Relaxed structures from a DFT study of these cases:
- tricarbonyl(trimethylenemethane)ruthenium adsorbed on a full inhibitor layer of bis(dimethylamino)dimethylsilane (bound by SiMe2(NMe2)2 → SiC6H17N2* + ½ H2; 1.9 per nm²), less one molecule per cell, on bare Ru(0001)
- the reaction [C6H17N2Si]* + Ru(tmm)(CO)3 → [C6H17N2Si]Ru(tmm)(CO)2* + CO (Ru(tmm)(CO)3 = tricarbonyl(trimethylenemethane)ruthenium) at a full inhibitor layer of bis(dimethylamino)dimethylsilane (bound by SiMe2(NMe2)2 → SiC6H17N2* + ½ H2; 1.9 per nm²) on bare Ru(0001)
- the reaction Ru(tmm)(CO)3 → Ru(tmm)(CO)2* + CO* (Ru(tmm)(CO)3 = tricarbonyl(trimethylenemethane)ruthenium) at a full inhibitor layer of bis(dimethylamino)dimethylsilane (bound by SiMe2(NMe2)2 → SiC6H17N2* + ½ H2; 1.9 per nm²), less one molecule per cell, on bare Ru(0001)
- the reaction Ru(tmm)(CO)3 → C7H5O3Ru* + H* (by C-H scission; Ru(tmm)(CO)3 = tricarbonyl(trimethylenemethane)ruthenium) at a full inhibitor layer of bis(dimethylamino)dimethylsilane (bound by SiMe2(NMe2)2 → SiC6H17N2* + ½ H2; 1.9 per nm²) on bare Ru(0001)
- the reaction Ru(tmm)(CO)3 → Ru(tmm)(CO)2* + CO* (Ru(tmm)(CO)3 = tricarbonyl(trimethylenemethane)ruthenium) at a full inhibitor layer of bis(dimethylamino)dimethylsilane (bound by SiMe2(NMe2)2 → SiC6H17N2* + ½ H2; 1.9 per nm²) on bare Ru(0001)
- tricarbonyl(trimethylenemethane)ruthenium adsorbed on a full inhibitor layer of bis(dimethylamino)dimethylsilane (bound by SiMe2(NMe2)2 → SiC6H17N2* + ½ H2; 1.9 per nm²) on bare Ru(0001)

They can include metastable forms and reference structures, such as a clean host or a free molecule. Learned potentials proposed many of the starting structures, and made any amorphous part.

A slab (C25H57N6O3Ru101Si3), relaxed in r2SCAN+rVV10 with the first 50 atoms held:
195
Lattice="13.485 0 0 -6.7425 11.6784 0 0 0 30" pbc="T T F"
Ru 0 1.557 6
Ru 2.697 1.557 6
Ru 5.394 1.557 6
Ru 8.091 1.557 6
Ru 10.788 1.557 6
Ru -1.349 3.893 6
Ru 1.348 3.893 6
Ru 4.045 3.893 6
Ru 6.742 3.893 6
Ru 9.439 3.893 6
Ru -2.697 6.229 6
Ru 0 6.229 6
Ru 2.697 6.229 6
Ru 5.394 6.229 6
Ru 8.091 6.229 6
Ru -4.046 8.564 6
Ru -1.349 8.564 6
Ru 1.348 8.564 6
Ru 4.045 8.564 6
Ru 6.742 8.564 6
Ru -5.394 10.9 6
Ru -2.697 10.9 6
Ru 0 10.9 6
Ru 2.697 10.9 6
Ru 5.394 10.9 6
Ru 1.348 0.779 8.126
Ru 4.045 0.779 8.126
Ru 6.742 0.779 8.126
Ru 9.439 0.779 8.126
Ru 12.136 0.779 8.126
Ru 0 3.114 8.126
Ru 2.697 3.114 8.126
Ru 5.394 3.114 8.126
Ru 8.091 3.114 8.126
Ru 10.788 3.114 8.126
Ru -1.349 5.45 8.126
Ru 1.348 5.45 8.126
Ru 4.045 5.45 8.126
Ru 6.742 5.45 8.126
Ru 9.439 5.45 8.126
Ru -2.697 7.786 8.126
Ru 0 7.786 8.126
Ru 2.697 7.786 8.126
Ru 5.394 7.786 8.126
Ru 8.091 7.786 8.126
Ru -4.046 10.121 8.126
Ru -1.349 10.121 8.126
Ru 1.348 10.121 8.126
Ru 4.045 10.121 8.126
Ru 6.742 10.121 8.126
Ru 5.394 1.557 10.243
Ru 10.799 1.55 10.243
Ru -1.345 3.881 10.225
Ru 9.441 3.891 10.231
Ru -2.712 6.243 10.245
Ru 0.015 6.235 10.241
Ru 2.692 6.215 10.24
Ru 5.4 6.233 10.244
Ru 1.336 8.576 10.239
Ru 4.048 8.559 10.236
Ru 6.756 8.566 10.227
Ru -5.382 10.893 10.247
Ru -2.685 10.912 10.196
Ru 0.015 10.903 10.238
Ru -0.007 1.557 10.277
Ru 2.697 1.558 10.265
Ru 8.079 1.554 10.262
Ru 1.348 3.893 10.253
Ru 4.047 3.877 10.258
Ru 6.747 3.884 10.265
Ru 8.11 6.245 10.273
Ru -4.053 8.578 10.263
Ru -1.339 8.566 10.251
Ru 2.677 10.897 10.265
Ru 5.404 10.915 10.29
Ru -1.332 5.497 12.246
Ru 1.333 0.748 12.302
Ru 4.029 0.794 12.32
Ru 6.772 0.8 12.292
Ru 9.416 0.792 12.298
Ru 2.69 3.106 12.289
Ru 8.079 3.085 12.296
Ru 0.003 3.165 12.349
Ru 10.758 3.181 12.276
Ru 4.038 5.409 12.304
Ru 6.723 5.418 12.308
Ru 1.364 5.466 12.271
Ru -2.658 7.773 12.287
Ru -0.03 7.774 12.29
Ru 2.666 7.783 12.269
Ru 5.366 7.781 12.285
Ru -1.326 10.103 12.29
Ru 4.017 10.104 12.275
Ru 12.116 0.814 12.398
Ru 5.408 3.169 12.376
Ru 9.492 5.432 12.38
Ru -4.004 10.144 12.38
Ru 1.394 10.059 12.403
Ru 6.76 10.159 12.366
Ru 8.118 7.822 12.542
C 8.465 6.405 13.873
C 6.645 8.7 13.859
C -2.617 10.835 13.952
H 4.229 0.297 14.139
C 5.401 4.572 14.065
H 2.779 8.014 14.1
C 2.545 9.156 14.093
H -1.513 10.449 14.065
H 6.232 5.337 14.216
H 9.593 1.42 14.279
C 10.485 3.774 14.332
H 4.453 5.188 14.251
H 3.574 9.577 14.292
O 5.629 8.1 14.351
N -0.06 3.436 14.569
H 10.633 4.828 14.606
H 0.968 5.296 14.625
H -0.799 5.451 14.628
N 11.677 1.069 14.653
H 9.507 3.502 14.744
Ru -5.238 9.594 14.722
H 3.31 11.394 14.702
H 6.279 1.165 14.751
H 1.15 1.724 14.797
H 2.005 3.27 14.779
C 10.252 0.763 14.889
H -2.747 8.249 14.863
C 0.036 4.847 15.001
O 8.455 6.096 15.026
C 1.107 2.756 15.14
Si 11.835 2.801 15.094
H 3.828 2.117 15.161
C -3.267 10.331 15.182
H 5.426 10.804 15.28
H 0.017 0.248 15.377
H -0.626 8.949 15.397
C 12.433 0.152 15.531
H 7.87 0.868 15.451
H 3.627 6.885 15.501
C -3.316 8.938 15.488
H -0.116 10.629 15.489
H 2.488 0.514 15.594
C 6.917 1.372 15.624
Si 5.594 3.724 15.741
N 7.086 2.8 15.787
Si 1.755 9.075 15.83
H 9.968 0.948 15.934
C 0.001 9.652 15.95
C -4.188 11.155 15.889
H 6.239 6.612 16
C 4.176 2.565 16.093
H 0.057 4.914 16.095
H 2.664 5.51 16.06
H 1.106 2.79 16.239
C 2.918 6.56 16.265
N 1.721 7.385 16.283
C 7.514 9.195 16.358
H 6.446 0.894 16.499
H 3.351 3.116 16.546
H -3.41 8.633 16.525
H 4.471 8.916 16.532
H 12.189 0.331 16.585
H 8.959 2.617 16.716
H 4.447 1.752 16.77
C 7.996 3.106 16.884
H 8.176 4.179 16.942
N 2.71 10.008 16.938
H -4.339 10.973 16.947
C -1.656 2.908 16.974
N 5.565 4.889 17.009
C 6.175 6.202 17.005
H -0.365 9.705 16.977
H 3.447 6.578 17.226
H -1.861 3.939 17.274
C 3.994 9.465 17.347
H 11.039 2.293 17.409
H -0.718 2.599 17.441
H 7.188 6.197 17.431
H -0.074 7.473 17.4
O 7.144 9.009 17.442
C 0.945 7.095 17.485
H 0.889 6.012 17.639
H 5.577 6.892 17.609
H 4.677 10.265 17.645
H 1.202 11.302 17.622
H 7.622 2.755 17.86
C 2.163 10.899 17.937
H 9.583 0.071 18.107
H 3.904 8.783 18.207
H 4.898 3.44 18.395
C 5.3 4.453 18.368
H 1.399 7.517 18.397
H 4.57 5.12 18.849
H 2.024 10.405 18.912
H 6.21 4.471 18.985

A slab (C18H51N6Ru100Si3), relaxed in r2SCAN+rVV10 with the first 50 atoms held:
178
Lattice="13.485 0 0 -6.7425 11.6784 0 0 0 25" pbc="T T F"
Ru 0 1.557 6
Ru 2.697 1.557 6
Ru 5.394 1.557 6
Ru 8.091 1.557 6
Ru 10.788 1.557 6
Ru -1.349 3.893 6
Ru 1.348 3.893 6
Ru 4.045 3.893 6
Ru 6.742 3.893 6
Ru 9.439 3.893 6
Ru -2.697 6.229 6
Ru 0 6.229 6
Ru 2.697 6.229 6
Ru 5.394 6.229 6
Ru 8.091 6.229 6
Ru -4.046 8.564 6
Ru -1.349 8.564 6
Ru 1.348 8.564 6
Ru 4.045 8.564 6
Ru 6.742 8.564 6
Ru -5.394 10.9 6
Ru -2.697 10.9 6
Ru 0 10.9 6
Ru 2.697 10.9 6
Ru 5.394 10.9 6
Ru 1.348 0.779 8.126
Ru 4.045 0.779 8.126
Ru 6.742 0.779 8.126
Ru 9.439 0.779 8.126
Ru 12.136 0.779 8.126
Ru 0 3.114 8.126
Ru 2.697 3.114 8.126
Ru 5.394 3.114 8.126
Ru 8.091 3.114 8.126
Ru 10.788 3.114 8.126
Ru -1.349 5.45 8.126
Ru 1.348 5.45 8.126
Ru 4.045 5.45 8.126
Ru 6.742 5.45 8.126
Ru 9.439 5.45 8.126
Ru -2.697 7.786 8.126
Ru 0 7.786 8.126
Ru 2.697 7.786 8.126
Ru 5.394 7.786 8.126
Ru 8.091 7.786 8.126
Ru -4.046 10.121 8.126
Ru -1.349 10.121 8.126
Ru 1.348 10.121 8.126
Ru 4.045 10.121 8.126
Ru 6.742 10.121 8.126
Ru 5.397 1.55 10.235
Ru 2.7 1.556 10.25
Ru -1.347 3.882 10.241
Ru -2.701 6.231 10.248
Ru 0.003 6.236 10.247
Ru 5.395 6.24 10.232
Ru -4.048 8.573 10.249
Ru -1.348 8.574 10.247
Ru 1.34 8.581 10.242
Ru 4.057 8.556 10.247
Ru 0 10.905 10.246
Ru -0.007 1.558 10.271
Ru 8.083 1.553 10.263
Ru 10.798 1.553 10.253
Ru 1.349 3.894 10.25
Ru 4.053 3.879 10.263
Ru 6.741 3.879 10.251
Ru 9.44 3.893 10.251
Ru 2.697 6.217 10.251
Ru 8.103 6.242 10.256
Ru 6.743 8.564 10.257
Ru -5.392 10.903 10.253
Ru -2.697 10.899 10.257
Ru 2.68 10.898 10.257
Ru 5.397 10.909 10.28
Ru 1.389 0.758 12.29
Ru 4.044 0.782 12.303
Ru 6.737 0.772 12.311
Ru 9.408 0.789 12.297
Ru 2.698 3.094 12.29
Ru 8.099 3.099 12.301
Ru 10.758 3.166 12.322
Ru 4.057 5.433 12.318
Ru 6.746 5.45 12.296
Ru -1.35 5.499 12.264
Ru 1.362 5.466 12.274
Ru 9.429 5.478 12.292
Ru -2.699 7.791 12.3
Ru -0.05 7.786 12.286
Ru 2.669 7.786 12.285
Ru 5.435 7.816 12.295
Ru 8.099 7.813 12.311
Ru -4.035 10.134 12.314
Ru -1.356 10.125 12.304
Ru 4.057 10.085 12.29
Ru 6.762 10.098 12.307
Ru 12.136 0.79 12.384
Ru 0.024 3.155 12.356
Ru 5.398 3.154 12.375
Ru 1.385 10.073 12.396
C 5.464 4.549 14.012
H 6.372 5.27 14.129
H 2.508 7.961 14.123
C 2.357 9.115 14.129
H 4.556 5.228 14.226
C 10.589 3.54 14.434
H 3.384 9.476 14.376
H 9.81 1.07 14.455
N 11.931 0.912 14.649
N 0.055 3.392 14.583
H -0.839 5.346 14.619
H 0.938 5.326 14.593
H 6.304 1.274 14.695
H 2.14 3.395 14.75
H 10.629 4.602 14.711
H 9.628 3.169 14.802
H 1.426 1.789 14.875
H 3.69 11.125 14.856
H 0.403 0.168 15.018
C 10.562 0.505 15.033
C 0.045 4.815 14.988
Si -1.474 2.64 15.139
H -0.93 8.833 15.136
H 5.872 10.642 15.052
C 1.288 2.831 15.156
H -0.492 10.53 15.156
C 6.121 11.67 15.338
H 7.874 0.899 15.429
H 6.441 6.68 15.44
H 3.956 2.086 15.538
H 3.358 6.913 15.528
C 6.931 1.431 15.587
Si 5.703 3.833 15.733
C -0.374 9.589 15.7
N 7.153 2.851 15.802
Si 1.417 9.094 15.771
H 10.354 0.687 16.096
H 0.079 4.908 16.081
H 1.3 2.933 16.248
C 4.285 2.772 16.324
H 2.508 5.599 16.337
N 1.473 7.432 16.342
H 12.788 0.087 16.428
H 6.415 0.951 16.433
C 2.715 6.678 16.378
C 6.418 6.472 16.511
H 4.115 9.252 16.482
H 3.442 3.389 16.633
H -0.845 9.694 16.68
H 8.994 2.545 16.761
N 5.82 5.185 16.809
C 8.052 3.078 16.924
H 7.45 6.55 16.888
N 2.246 10.14 16.894
C -1.401 2.672 17.024
H 8.282 4.14 17.023
H 5.837 7.274 16.987
H 4.588 2.166 17.182
H 3.296 6.856 17.296
C 3.595 9.781 17.285
H -0.475 2.277 17.448
H -1.511 3.704 17.37
H 11.259 2.109 17.466
C 0.7 7.173 17.548
H -0.308 7.579 17.462
H 4.182 10.678 17.525
H 0.611 6.093 17.717
H 0.561 11.119 17.673
H 7.641 2.72 17.884
C 1.593 10.9 17.937
H 8.847 0.183 18.098
C 5.672 5 18.239
H 3.613 9.136 18.177
H 5.219 4.035 18.468
H 1.168 7.595 18.454
H 5.029 5.782 18.665
H 6.638 5.051 18.765
H 1.595 10.368 18.902

A slab (C18H51N6Ru100Si3), relaxed in r2SCAN+rVV10 with the first 50 atoms held:
178
Lattice="13.485 0 0 -6.7425 11.6784 0 0 0 25" pbc="T T F"
Ru 0 1.557 6
Ru 2.697 1.557 6
Ru 5.394 1.557 6
Ru 8.091 1.557 6
Ru 10.788 1.557 6
Ru -1.349 3.893 6
Ru 1.348 3.893 6
Ru 4.045 3.893 6
Ru 6.742 3.893 6
Ru 9.439 3.893 6
Ru -2.697 6.229 6
Ru 0 6.229 6
Ru 2.697 6.229 6
Ru 5.394 6.229 6
Ru 8.091 6.229 6
Ru -4.046 8.564 6
Ru -1.349 8.564 6
Ru 1.348 8.564 6
Ru 4.045 8.564 6
Ru 6.742 8.564 6
Ru -5.394 10.9 6
Ru -2.697 10.9 6
Ru 0 10.9 6
Ru 2.697 10.9 6
Ru 5.394 10.9 6
Ru 1.348 0.779 8.126
Ru 4.045 0.779 8.126
Ru 6.742 0.779 8.126
Ru 9.439 0.779 8.126
Ru 12.136 0.779 8.126
Ru 0 3.114 8.126
Ru 2.697 3.114 8.126
Ru 5.394 3.114 8.126
Ru 8.091 3.114 8.126
Ru 10.788 3.114 8.126
Ru -1.349 5.45 8.126
Ru 1.348 5.45 8.126
Ru 4.045 5.45 8.126
Ru 6.742 5.45 8.126
Ru 9.439 5.45 8.126
Ru -2.697 7.786 8.126
Ru 0 7.786 8.126
Ru 2.697 7.786 8.126
Ru 5.394 7.786 8.126
Ru 8.091 7.786 8.126
Ru -4.046 10.121 8.126
Ru -1.349 10.121 8.126
Ru 1.348 10.121 8.126
Ru 4.045 10.121 8.126
Ru 6.742 10.121 8.126
Ru 8.083 1.571 10.237
Ru 9.444 3.892 10.25
Ru 0 6.226 10.248
Ru 5.398 6.22 10.243
Ru 8.09 6.227 10.249
Ru -4.043 8.571 10.245
Ru -1.345 8.571 10.242
Ru 1.347 8.562 10.227
Ru 4.043 8.575 10.242
Ru 6.747 8.57 10.24
Ru -5.392 10.905 10.236
Ru 2.695 10.888 10.249
Ru -0.01 1.566 10.275
Ru 2.696 1.554 10.257
Ru 5.387 1.571 10.265
Ru 10.806 1.561 10.274
Ru -1.342 3.884 10.254
Ru 1.345 3.884 10.263
Ru 4.057 3.891 10.259
Ru 6.733 3.902 10.282
Ru -2.701 6.228 10.254
Ru 2.704 6.218 10.252
Ru -2.68 10.903 10.265
Ru -0.008 10.886 10.252
Ru 5.394 10.909 10.25
Ru 1.394 0.776 12.286
Ru 4.023 0.775 12.29
Ru 6.747 0.762 12.293
Ru 9.439 0.756 12.263
Ru 2.684 3.099 12.288
Ru 8.092 3.133 12.279
Ru 10.736 3.104 12.347
Ru -1.358 5.476 12.288
Ru 1.344 5.485 12.275
Ru 4.016 5.5 12.329
Ru 9.447 5.47 12.28
Ru -2.718 7.782 12.285
Ru 0.021 7.764 12.267
Ru 2.669 7.804 12.283
Ru 5.392 7.834 12.255
Ru 8.128 7.824 12.279
Ru -4.064 10.135 12.287
Ru 4.062 10.084 12.291
Ru 6.763 10.096 12.272
Ru 1.342 10.15 12.338
Ru 12.157 0.731 12.386
Ru 5.391 3.129 12.408
Ru 0.008 3.152 12.418
Ru 6.77 5.512 12.378
Ru -1.367 10.064 12.398
C 1.05 11.366 14.085
H 6.936 0.452 14.166
H -1.705 5.011 14.428
C 3.834 5.896 14.435
H 8.668 0.226 14.481
C 10.34 2.828 14.453
H 0.963 0.653 14.598
H 3.198 3.35 14.594
N 12.32 0.589 14.68
H 9.516 2.14 14.688
N 6.796 5.821 14.654
H 3.87 6.965 14.684
H 7.665 7.75 14.684
H 5.895 7.763 14.679
H -2.689 8.173 14.684
H 3.859 1.743 14.845
N 5.284 3.297 14.754
N -0.307 3.424 14.777
H -0.023 5.509 14.79
H 8.885 5.807 14.832
H -0.996 7.664 14.816
H 1.3 7.851 14.838
N -1.308 9.762 14.837
H 4.69 10.353 14.767
H 7.007 10.728 14.814
H 10.081 3.783 14.918
H 8.132 4.217 14.944
H 2.89 5.528 14.853
H -3.298 10.431 14.936
H 7.248 2.536 14.971
C -0.81 4.79 15.038
H 4.656 0.018 15.108
H 10.329 0.009 15.143
C 0.16 0.103 15.103
C 3.959 2.788 15.141
C 6.772 7.239 15.074
Si 11.892 2.252 15.197
Si 5.266 5.047 15.17
C 8.023 5.254 15.234
C -1.724 8.391 15.173
H 1.573 4.115 15.348
Si 0.389 10.155 15.323
C 4.602 11.325 15.274
H 1.409 2.358 15.415
C -2.326 10.673 15.383
C 6.297 2.525 15.502
H 5.977 1.488 15.588
C 0.902 3.297 15.605
C 1.354 8.589 15.644
H 2.409 8.873 15.738
H -1.089 4.929 16.095
H 0.29 0.184 16.194
H 3.773 2.878 16.222
H 6.78 7.321 16.171
H 8.028 5.341 16.33
H -1.869 8.264 16.258
H 4.795 11.189 16.347
H 8.335 0.908 16.427
H 6.437 2.909 16.519
H -2.398 10.599 16.476
H 1.046 8.121 16.585
H 0.664 3.377 16.675
N 0.294 10.988 16.863
C 11.807 2.188 17.084
C 5.236 5.167 17.059
C 7.985 0.322 17.277
H 5.033 6.205 17.333
H 10.881 1.693 17.386
H -1.707 3.196 17.505
H 4.415 4.576 17.472
H -0.85 1.66 17.563
H 6.15 4.863 17.573
H -0.869 9.45 17.709
H 2.126 11.57 17.779
H 7.519 1.017 17.988
C -0.206 10.261 18.014
H 0.606 9.817 18.613
H -0.778 10.925 18.676

A slab (C25H57N6O3Ru101Si3), relaxed in r2SCAN+rVV10 with the first 50 atoms held:
195
Lattice="13.485 0 0 -6.7425 11.6784 0 0 0 30" pbc="T T F"
Ru 0 1.557 6
Ru 2.697 1.557 6
Ru 5.394 1.557 6
Ru 8.091 1.557 6
Ru 10.788 1.557 6
Ru -1.349 3.893 6
Ru 1.348 3.893 6
Ru 4.045 3.893 6
Ru 6.742 3.893 6
Ru 9.439 3.893 6
Ru -2.697 6.229 6
Ru 0 6.229 6
Ru 2.697 6.229 6
Ru 5.394 6.229 6
Ru 8.091 6.229 6
Ru -4.046 8.564 6
Ru -1.349 8.564 6
Ru 1.348 8.564 6
Ru 4.045 8.564 6
Ru 6.742 8.564 6
Ru -5.394 10.9 6
Ru -2.697 10.9 6
Ru 0 10.9 6
Ru 2.697 10.9 6
Ru 5.394 10.9 6
Ru 1.348 0.779 8.126
Ru 4.045 0.779 8.126
Ru 6.742 0.779 8.126
Ru 9.439 0.779 8.126
Ru 12.136 0.779 8.126
Ru 0 3.114 8.126
Ru 2.697 3.114 8.126
Ru 5.394 3.114 8.126
Ru 8.091 3.114 8.126
Ru 10.788 3.114 8.126
Ru -1.349 5.45 8.126
Ru 1.348 5.45 8.126
Ru 4.045 5.45 8.126
Ru 6.742 5.45 8.126
Ru 9.439 5.45 8.126
Ru -2.697 7.786 8.126
Ru 0 7.786 8.126
Ru 2.697 7.786 8.126
Ru 5.394 7.786 8.126
Ru 8.091 7.786 8.126
Ru -4.046 10.121 8.126
Ru -1.349 10.121 8.126
Ru 1.348 10.121 8.126
Ru 4.045 10.121 8.126
Ru 6.742 10.121 8.126
Ru 2.691 1.555 10.244
Ru 8.09 1.557 10.25
Ru 10.802 1.563 10.244
Ru 4.061 3.888 10.246
Ru 2.705 6.223 10.242
Ru 5.41 6.225 10.239
Ru -4.049 8.561 10.248
Ru -1.34 8.566 10.226
Ru 1.355 8.563 10.241
Ru 4.043 8.564 10.247
Ru 6.736 8.573 10.223
Ru 0.02 10.884 10.244
Ru 2.698 10.89 10.233
Ru 5.394 10.909 10.244
Ru -0.003 1.562 10.268
Ru 5.398 1.552 10.255
Ru -1.343 3.879 10.254
Ru 1.342 3.885 10.252
Ru 6.734 3.902 10.282
Ru 9.447 3.896 10.274
Ru -2.69 6.24 10.259
Ru -0.005 6.224 10.255
Ru 8.073 6.232 10.277
Ru -5.395 10.9 10.251
Ru -2.694 10.89 10.272
Ru 6.758 0.749 12.275
Ru 1.37 0.761 12.282
Ru 4.012 0.769 12.279
Ru 9.419 0.776 12.259
Ru 2.691 3.078 12.26
Ru 8.1 3.116 12.281
Ru 10.744 3.127 12.34
Ru 4.007 5.446 12.299
Ru -1.331 5.457 12.282
Ru 1.349 5.475 12.265
Ru 9.443 5.468 12.303
Ru -0.003 7.743 12.281
Ru 2.698 7.797 12.276
Ru 5.372 7.802 12.291
Ru -1.307 10.126 12.313
Ru 4.019 10.082 12.269
Ru 6.732 10.138 12.298
Ru -4.047 10.154 12.342
Ru 12.132 0.745 12.355
Ru 0.016 3.113 12.403
Ru 5.387 3.064 12.37
Ru 6.706 5.453 12.413
Ru -2.696 7.761 12.353
Ru 8.153 7.77 12.378
Ru 1.339 10.078 12.379
H 6.86 8.624 13.308
C -4.062 7.324 13.934
C 0.274 10.378 14.222
H 9.486 6.269 14.31
H -0.844 10.116 14.257
H 9.733 0.651 14.433
C 3.495 5.204 14.356
H -4.666 10.032 14.443
C 10.428 3.232 14.458
H 2.691 4.471 14.504
H 5.115 7.287 14.547
H 3.759 10.716 14.522
H 0.318 11.452 14.468
N 11.879 0.647 14.576
N 5.392 2.91 14.623
H 4.558 0.972 14.682
H 7.493 3.009 14.674
N -0.12 3.159 14.743
H -1.077 5.065 14.723
H 3.386 2.284 14.761
H 9.501 2.76 14.8
H 10.417 4.257 14.844
N 6.404 5.608 14.785
H 3.165 6.123 14.849
H -0.36 7.465 14.766
C 10.556 0.071 14.888
H 6.823 1.403 14.866
H 1.413 1.708 14.898
H 0.675 5.102 14.907
C -3.484 8.223 14.92
H 5.988 10.426 14.859
H 0.396 0.068 15.006
H 1.37 7.193 14.971
H 3.246 8.36 15.011
C -3.827 9.626 15.04
C 4.365 1.97 15.105
C 6.686 2.447 15.139
H 8.254 4.608 15.132
H 6.78 7.665 15.059
Si 11.837 2.337 15.171
C -0.226 4.563 15.197
Si 5.001 4.571 15.16
C 5.956 6.966 15.179
C 6.122 11.445 15.241
H -3.041 10.33 15.292
C 0.49 7.625 15.447
C 1.028 2.56 15.458
H 1.819 3.302 15.544
C 7.59 5.307 15.628
H 8.136 6.23 15.8
Si 0.743 9.434 15.792
H 10.377 0.044 15.967
C -2.673 7.79 16.032
C 3.391 8.693 16.044
H -2.465 6.725 16.119
H 4.369 9.183 16.088
H 5.887 0.074 16.173
H 4.372 1.889 16.201
H 6.752 2.535 16.233
H 5.636 6.996 16.228
H -0.337 4.63 16.289
H -1.852 8.437 16.316
H 5.97 11.434 16.324
H 0.284 7.062 16.362
N 2.341 9.6 16.437
H 0.765 2.249 16.476
H 7.309 4.915 16.611
H 3.446 7.806 16.699
Ru -4.496 8.601 16.933
C 11.712 2.255 17.05
C 4.782 4.476 17.031
N -0.319 9.952 17.055
C -0.958 11.242 17.124
H 3.801 4.044 17.242
H 10.715 1.892 17.316
C 7.194 9.106 17.305
H -2.027 11.162 17.345
H -1.693 3.257 17.478
H 4.786 5.47 17.484
H 12.435 1.618 17.562
H 5.522 3.875 17.564
O 6.143 9.341 17.729
C 2.618 10.231 17.712
H 3.592 10.736 17.695
H 6.23 0.202 17.906
H 1.852 10.967 17.955
C 8.851 7.083 18.054
C -3.841 9.786 18.244
H 0.321 8.368 18.28
C -0.342 9.235 18.317
H 2.665 9.501 18.535
H -1.35 8.878 18.561
O 8.848 6.156 18.738
H -0.005 9.872 19.146
O -3.632 10.432 19.178
